Relaxed structures: Fm-3m Cu(110) on I4/mcm Ta5Si3(110)

8 cells of Cu(110) on 2 of Ta5Si3(110), with [1-14] along [1-1-1]; the film is strained by +3.3% and −4.2% in the plane and +1.3% along its normal. The learned potential PET-MAD placed the film on the substrate, for up to three pairs of terminations. DFT then relaxed up to 6 Å on each side of the interface, with the rest of the substrate held and the rest of the film rigid, and the same atoms of each slab alone.

The interface (Cu80Si24Ta40), relaxed in r2SCAN+rVV10:
144
Lattice="-2.5403 7.0251 0 -10.161 0 0 0 0 38.4" pbc="T T F"
Si -10.163 1.23 6.531
Si -5.083 1.23 6.531
Si -10.164 5.797 6.529
Si -5.083 5.797 6.529
Ta -11.43 3.513 6.664
Ta -8.893 3.515 6.66
Ta -6.35 3.513 6.664
Ta -3.812 3.515 6.66
Ta -7.619 1.032 7.864
Ta -2.539 1.032 7.864
Ta -7.62 5.999 7.858
Ta -2.539 5.999 7.858
Si -7.627 3.517 8.885
Si -2.546 3.517 8.885
Ta -10.161 2.088 9.074
Ta -5.081 2.088 9.074
Ta -10.162 4.939 9.075
Ta -5.082 4.939 9.075
Si -8.893 0 9.989
Si -6.353 0.001 9.989
Si -3.813 0 9.989
Si -1.272 0.001 9.989
Ta -7.62 2.063 11.049
Ta -2.539 2.063 11.049
Ta -7.621 4.964 11.051
Ta -2.541 4.964 11.051
Si -10.161 3.513 11.215
Si -5.08 3.513 11.215
Ta -10.161 1.017 12.098
Ta -5.08 1.017 12.098
Ta -10.161 6.008 12.098
Ta -5.08 6.008 12.098
Si -7.621 1.189 13.538
Si -2.54 1.189 13.538
Ta -8.891 3.513 13.538
Ta -6.351 3.513 13.538
Ta -3.81 3.513 13.538
Ta -1.27 3.513 13.538
Si -7.621 5.836 13.538
Si -2.54 5.836 13.538
Ta -10.187 1.005 14.997
Ta -5.07 1.007 14.988
Ta -10.173 6.02 14.988
Ta -5.058 6.021 14.998
Si -10.136 3.523 15.865
Si -5.107 3.504 15.866
Ta -7.643 2.05 16.023
Ta -7.602 4.978 16.023
Ta -2.561 2.059 16.092
Ta -2.52 4.967 16.091
Si -8.922 0.026 17.073
Si -6.353 0.002 17.052
Si -1.272 0 17.098
Si -6.324 7.001 17.076
Ta -5.048 2.023 18.044
Ta -10.198 5.005 18.042
Ta -10.241 2.109 18.065
Si -7.629 3.515 18.099
Ta -5.008 4.918 18.069
Si -2.552 3.513 18.329
Ta -7.648 0.994 19.091
Ta -7.606 6.038 19.093
Ta -2.54 0.863 19.216
Ta -2.542 6.166 19.215
Cu -6.39 3.425 19.976
Cu -8.853 3.602 19.989
Cu -11.437 3.924 20.245
Cu -3.81 3.085 20.267
Cu -5.406 1.117 20.612
Cu -9.946 1.492 20.622
Cu -5.328 5.548 20.625
Cu -9.865 5.914 20.608
Cu -7.57 1.434 21.735
Cu -7.703 5.62 21.739
Cu -3.397 0.542 21.809
Cu -3.445 4.835 21.841
Cu -11.87 6.508 21.81
Cu -1.661 2.213 21.851
Cu -5.513 3.177 22.06
Cu -9.764 3.873 22.06
Cu -1.284 0.011 22.99
Cu -5.461 0.873 23.114
Cu -9.59 1.704 23.123
Cu -7.638 3.528 23.145
Cu -5.682 5.348 23.122
Cu -9.81 6.182 23.111
Cu -3.533 2.66 23.206
Cu -11.741 4.396 23.208
Cu -3.35 0.459 24.378
Cu -7.499 1.345 24.384
Cu -1.446 2.188 24.405
Cu -3.667 4.867 24.404
Cu -7.774 5.711 24.384
Cu -11.921 6.597 24.38
Cu -5.59 3.099 24.463
Cu -9.684 3.958 24.463
Cu -1.286 0.015 25.651
Cu -5.418 0.885 25.663
Cu -9.543 1.757 25.68
Cu -3.504 2.647 25.692
Cu -7.637 3.528 25.698
Cu -1.609 4.409 25.693
Cu -5.73 5.3 25.68
Cu -9.855 6.172 25.663
Cu -3.35 0.455 26.947
Cu -7.478 1.333 26.947
Cu -1.445 2.211 26.947
Cu -5.573 3.089 26.947
Cu -9.7 3.967 26.947
Cu -3.667 4.845 26.947
Cu -7.795 5.723 26.947
Cu -11.923 6.602 26.947
Cu -1.286 0.015 28.203
Cu -5.414 0.893 28.203
Cu -9.542 1.772 28.203
Cu -3.509 2.65 28.203
Cu -7.636 3.528 28.203
Cu -1.603 4.406 28.203
Cu -5.731 5.284 28.203
Cu -9.859 6.162 28.203
Cu -3.348 0.458 29.462
Cu -7.476 1.336 29.462
Cu -1.443 2.214 29.462
Cu -5.571 3.092 29.462
Cu -9.699 3.97 29.462
Cu -3.666 4.848 29.462
Cu -7.794 5.727 29.462
Cu -11.922 6.605 29.462
Cu -1.286 0.016 30.762
Cu -5.414 0.894 30.762
Cu -9.541 1.772 30.762
Cu -3.508 2.65 30.762
Cu -7.636 3.528 30.762
Cu -1.603 4.406 30.762
Cu -5.731 5.284 30.762
Cu -9.859 6.163 30.762
Cu -3.35 0.455 31.932
Cu -7.478 1.333 31.932
Cu -1.445 2.211 31.932
Cu -5.573 3.089 31.932
Cu -9.701 3.967 31.932
Cu -3.668 4.846 31.932
Cu -7.796 5.724 31.932
Cu -11.924 6.602 31.932

The strained slab of Fm-3m Cu(110) alone (Cu80), relaxed in r2SCAN+rVV10:
80
Lattice="-2.5403 7.0251 0 -10.161 0 0 0 0 25.6" pbc="T T F"
Cu -1.294 0.022 7.156
Cu -5.425 0.905 7.157
Cu -9.551 1.78 7.156
Cu -3.521 2.662 7.156
Cu -7.646 3.536 7.156
Cu -1.614 4.418 7.156
Cu -5.74 5.293 7.156
Cu -9.87 6.173 7.156
Cu -3.36 0.465 8.327
Cu -7.488 1.342 8.33
Cu -1.456 2.22 8.326
Cu -5.583 3.099 8.331
Cu -9.711 3.976 8.327
Cu -3.677 4.855 8.331
Cu -7.804 5.733 8.327
Cu -11.933 6.612 8.331
Cu -1.296 0.026 9.634
Cu -5.423 0.903 9.634
Cu -9.553 1.783 9.634
Cu -3.518 2.659 9.634
Cu -7.647 3.539 9.635
Cu -1.612 4.415 9.634
Cu -5.741 5.295 9.635
Cu -9.868 6.171 9.634
Cu -3.36 0.464 10.894
Cu -7.488 1.342 10.893
Cu -1.455 2.221 10.894
Cu -5.582 3.099 10.894
Cu -9.71 3.977 10.894
Cu -3.677 4.855 10.894
Cu -7.805 5.733 10.894
Cu -11.933 6.611 10.893
Cu -1.296 0.025 12.17
Cu -5.424 0.903 12.17
Cu -9.552 1.781 12.17
Cu -3.519 2.659 12.17
Cu -7.646 3.537 12.17
Cu -1.613 4.416 12.17
Cu -5.741 5.294 12.17
Cu -9.869 6.172 12.17
Cu -3.36 0.464 13.434
Cu -7.488 1.342 13.434
Cu -1.455 2.22 13.434
Cu -5.583 3.098 13.434
Cu -9.711 3.976 13.434
Cu -3.678 4.854 13.434
Cu -7.806 5.733 13.434
Cu -11.934 6.611 13.434
Cu -1.296 0.024 14.69
Cu -5.424 0.902 14.69
Cu -9.552 1.78 14.69
Cu -3.519 2.659 14.69
Cu -7.647 3.537 14.69
Cu -1.613 4.415 14.69
Cu -5.742 5.293 14.69
Cu -9.869 6.171 14.69
Cu -3.358 0.467 15.95
Cu -7.486 1.345 15.95
Cu -1.453 2.223 15.95
Cu -5.581 3.101 15.95
Cu -9.709 3.979 15.95
Cu -3.676 4.858 15.95
Cu -7.804 5.736 15.95
Cu -11.932 6.614 15.95
Cu -1.296 0.025 17.249
Cu -5.424 0.903 17.249
Cu -9.552 1.781 17.249
Cu -3.519 2.659 17.249
Cu -7.646 3.537 17.249
Cu -1.613 4.415 17.249
Cu -5.741 5.293 17.249
Cu -9.869 6.171 17.249
Cu -3.361 0.464 18.419
Cu -7.488 1.342 18.419
Cu -1.455 2.22 18.419
Cu -5.583 3.098 18.419
Cu -9.711 3.976 18.419
Cu -3.678 4.855 18.419
Cu -7.806 5.733 18.419
Cu -11.934 6.611 18.419

The interface (Cu80Si24Ta40), relaxed in r2SCAN+rVV10:
144
Lattice="-2.5403 7.0251 0 -10.161 0 0 0 0 40.32" pbc="T T F"
Si -8.888 0 7.223
Si -6.347 0.002 7.224
Si -3.808 0 7.223
Si -1.267 0.002 7.224
Ta -10.154 2.067 8.268
Ta -5.074 2.067 8.268
Si -7.619 3.511 8.291
Si -2.538 3.511 8.291
Ta -10.155 4.961 8.27
Ta -5.074 4.961 8.27
Ta -7.616 1.029 9.315
Ta -2.536 1.029 9.315
Ta -7.615 5.994 9.313
Ta -2.534 5.994 9.313
Si -10.165 1.192 10.722
Si -5.085 1.192 10.722
Ta -8.887 3.512 10.715
Ta -6.355 3.512 10.714
Ta -3.807 3.512 10.715
Ta -1.275 3.512 10.714
Si -10.164 5.832 10.723
Si -5.084 5.832 10.723
Ta -7.621 1.015 12.161
Ta -2.54 1.015 12.161
Ta -7.62 6.01 12.161
Ta -2.539 6.01 12.161
Si -7.621 3.513 13.04
Si -2.54 3.513 13.04
Ta -10.161 2.073 13.212
Ta -5.08 2.073 13.212
Ta -10.161 4.952 13.212
Ta -5.08 4.952 13.212
Si -8.891 0 14.229
Si -6.351 0 14.229
Si -3.81 0 14.229
Si -1.27 0 14.229
Ta -7.622 2.066 15.236
Ta -2.55 2.062 15.243
Ta -7.613 4.962 15.242
Ta -2.54 4.959 15.235
Si -10.163 3.512 15.421
Si -5.083 3.512 15.422
Ta -10.151 1.021 16.304
Ta -5.07 1.019 16.322
Ta -10.173 6.003 16.304
Ta -5.093 6.004 16.322
Si -7.613 1.202 17.715
Si -2.509 1.197 17.741
Si -7.655 5.824 17.741
Si -2.555 5.821 17.715
Ta -11.426 3.53 17.761
Ta -8.901 3.492 17.761
Ta -6.354 3.516 17.754
Ta -3.811 3.506 17.753
Ta -10.11 0.958 19.154
Ta -4.988 0.962 19.218
Ta -10.217 6.065 19.158
Ta -5.183 6.058 19.215
Si -5.08 3.51 20.068
Ta -7.593 1.995 20.159
Ta -2.418 2.053 20.171
Si -10.165 3.509 20.172
Ta -7.754 4.971 20.173
Ta -2.574 5.028 20.159
Cu -6.044 0.255 21.555
Cu -4.141 6.755 21.556
Cu -10.122 1.589 21.728
Cu -10.224 5.421 21.73
Cu -4.317 2.114 21.815
Cu -5.862 4.89 21.818
Cu -8.336 3.293 22.1
Cu -1.85 3.719 22.103
Cu -8.016 0.876 22.881
Cu -12.335 6.129 22.884
Cu -6.364 7.015 22.869
Cu -6.225 2.655 23.032
Cu -3.962 4.343 23.04
Cu -2.027 1.624 23.101
Cu -8.161 5.383 23.102
Cu -10.174 3.501 23.43
Cu -5.912 0.508 24.232
Cu -4.281 6.493 24.231
Cu -10.023 1.231 24.301
Cu -4.044 2.201 24.314
Cu -6.146 4.795 24.314
Cu -10.33 5.769 24.302
Cu -8.112 3.037 24.495
Cu -2.076 3.957 24.498
Cu -6.367 7.01 25.508
Cu -7.949 0.848 25.598
Cu -1.924 1.713 25.598
Cu -6.037 2.626 25.637
Cu -4.155 4.369 25.637
Cu -8.27 5.279 25.598
Cu -2.245 6.147 25.597
Cu -10.176 3.496 25.76
Cu -5.875 0.422 26.853
Cu -10.017 1.282 26.887
Cu -3.975 2.159 26.882
Cu -8.094 3.053 26.934
Cu -2.099 3.941 26.934
Cu -6.219 4.835 26.881
Cu -10.338 5.712 26.887
Cu -4.319 6.571 26.854
Cu -7.955 0.862 28.161
Cu -1.921 1.74 28.161
Cu -6.049 2.619 28.161
Cu -10.177 3.497 28.161
Cu -4.144 4.375 28.161
Cu -8.272 5.253 28.161
Cu -2.239 6.131 28.161
Cu -6.367 7.009 28.161
Cu -5.891 0.423 29.417
Cu -10.018 1.301 29.417
Cu -3.985 2.179 29.417
Cu -8.113 3.057 29.417
Cu -2.08 3.935 29.417
Cu -6.208 4.813 29.417
Cu -10.336 5.692 29.417
Cu -4.303 6.57 29.417
Cu -7.953 0.865 30.677
Cu -1.92 1.743 30.677
Cu -6.048 2.622 30.677
Cu -10.176 3.5 30.677
Cu -4.143 4.378 30.677
Cu -8.271 5.256 30.677
Cu -2.237 6.134 30.677
Cu -6.365 7.012 30.677
Cu -5.89 0.423 31.976
Cu -10.018 1.301 31.976
Cu -3.985 2.179 31.976
Cu -8.113 3.057 31.976
Cu -2.08 3.936 31.976
Cu -6.208 4.814 31.976
Cu -10.336 5.692 31.976
Cu -4.303 6.57 31.976
Cu -7.955 0.862 33.146
Cu -1.922 1.741 33.146
Cu -6.05 2.619 33.146
Cu -10.178 3.497 33.146
Cu -4.145 4.375 33.146
Cu -8.273 5.253 33.146
Cu -2.239 6.131 33.146
Cu -6.367 7.009 33.146

The interface (Cu80Si24Ta40), relaxed in r2SCAN+rVV10:
144
Lattice="-2.5403 7.0251 0 -10.161 0 0 0 0 38.4" pbc="T T F"
Si -7.616 3.51 6.518
Si -2.536 3.51 6.518
Ta -10.163 2.112 6.583
Ta -5.082 2.112 6.583
Ta -10.16 4.914 6.587
Ta -5.08 4.914 6.587
Ta -7.621 0.999 7.52
Ta -2.541 0.999 7.52
Ta -7.619 6.026 7.52
Ta -2.539 6.026 7.52
Ta -8.888 3.511 8.926
Ta -6.354 3.512 8.928
Ta -3.808 3.511 8.926
Ta -1.274 3.512 8.928
Si -10.165 1.203 8.957
Si -5.084 1.203 8.957
Si -10.165 5.822 8.957
Si -5.085 5.822 8.957
Ta -7.621 1.016 10.364
Ta -2.541 1.016 10.364
Ta -7.621 6.011 10.364
Ta -2.54 6.011 10.364
Si -7.625 3.514 11.258
Si -2.545 3.514 11.258
Ta -10.161 2.073 11.435
Ta -5.08 2.073 11.435
Ta -10.161 4.952 11.435
Ta -5.08 4.952 11.435
Si -8.891 0 12.452
Si -6.351 0 12.452
Si -3.81 0 12.452
Si -1.27 0 12.452
Ta -7.621 2.073 13.47
Ta -2.54 2.073 13.47
Ta -7.621 4.952 13.47
Ta -2.54 4.952 13.47
Si -10.161 3.513 13.642
Si -5.08 3.513 13.642
Ta -10.164 1.018 14.543
Ta -5.077 1.026 14.519
Ta -10.173 6.002 14.529
Ta -5.074 6.008 14.529
Ta -1.281 3.521 15.948
Si -7.627 5.839 15.927
Si -7.629 1.192 15.954
Si -2.553 1.193 15.966
Ta -8.89 3.513 15.96
Ta -6.349 3.512 15.964
Ta -3.814 3.511 15.979
Si -2.538 5.829 15.99
Ta -10.18 0.991 17.436
Ta -5.072 0.982 17.385
Ta -10.188 6.03 17.394
Ta -5.061 6.035 17.409
Si -10.232 3.488 18.248
Si -5.069 3.502 18.34
Ta -7.58 2.078 18.405
Ta -2.571 2.068 18.439
Ta -7.523 4.97 18.354
Ta -2.596 4.983 18.502
Si -3.862 0.019 19.506
Si -8.863 0.051 19.505
Si -8.913 7 19.483
Si -1.351 0.031 19.573
Cu -9.461 4.867 19.954
Cu -5.375 1.874 20.165
Cu -9.505 2.302 20.226
Cu -5.287 5.057 20.192
Cu -11.471 3.746 20.343
Cu -3.511 3.189 20.647
Cu -7.386 3.57 20.686
Cu -10.214 0.39 21.436
Cu -11.126 5.83 21.447
Cu -7.686 5.969 21.434
Cu -7.458 1.164 21.491
Cu -3.183 0.716 21.616
Cu -3.471 5.193 21.904
Cu -1.351 2.258 22.07
Cu -5.447 3.362 22.063
Cu -9.568 3.978 22.092
Cu -5.307 1.021 22.949
Cu -5.725 5.555 23.002
Cu -9.347 1.84 23.165
Cu -3.413 2.768 23.182
Cu -7.508 3.673 23.219
Cu -9.618 6.26 23.173
Cu -1.321 0.142 23.345
Cu -11.688 4.421 23.25
Cu -7.311 1.431 24.344
Cu -11.809 6.671 24.301
Cu -3.341 0.616 24.426
Cu -3.617 4.954 24.409
Cu -7.668 5.856 24.421
Cu -1.325 2.303 24.519
Cu -5.458 3.199 24.481
Cu -9.597 4.071 24.516
Cu -1.177 0.108 25.749
Cu -5.331 1.01 25.705
Cu -9.398 1.835 25.69
Cu -3.401 2.775 25.73
Cu -7.527 3.632 25.724
Cu -11.685 4.54 25.729
Cu -5.633 5.413 25.685
Cu -9.773 6.292 25.698
Cu -3.248 0.566 26.982
Cu -7.376 1.444 26.982
Cu -1.343 2.322 26.982
Cu -5.47 3.2 26.982
Cu -9.598 4.078 26.982
Cu -3.565 4.957 26.982
Cu -7.693 5.835 26.982
Cu -11.821 6.713 26.982
Cu -1.184 0.126 28.238
Cu -5.311 1.004 28.238
Cu -9.44 1.883 28.238
Cu -3.406 2.761 28.238
Cu -7.534 3.639 28.238
Cu -11.662 4.517 28.238
Cu -5.629 5.395 28.238
Cu -9.757 6.273 28.238
Cu -3.246 0.569 29.498
Cu -7.374 1.447 29.498
Cu -1.341 2.325 29.498
Cu -5.469 3.203 29.498
Cu -9.597 4.081 29.498
Cu -3.564 4.96 29.498
Cu -7.691 5.838 29.498
Cu -11.819 6.716 29.498
Cu -1.183 0.127 30.797
Cu -5.311 1.005 30.797
Cu -9.439 1.883 30.797
Cu -3.406 2.761 30.797
Cu -7.534 3.639 30.797
Cu -11.662 4.517 30.797
Cu -5.629 5.395 30.797
Cu -9.757 6.274 30.797
Cu -3.248 0.566 31.967
Cu -7.376 1.444 31.967
Cu -1.343 2.322 31.967
Cu -5.471 3.2 31.967
Cu -9.599 4.079 31.967
Cu -3.566 4.957 31.967
Cu -7.694 5.835 31.967
Cu -11.821 6.713 31.967
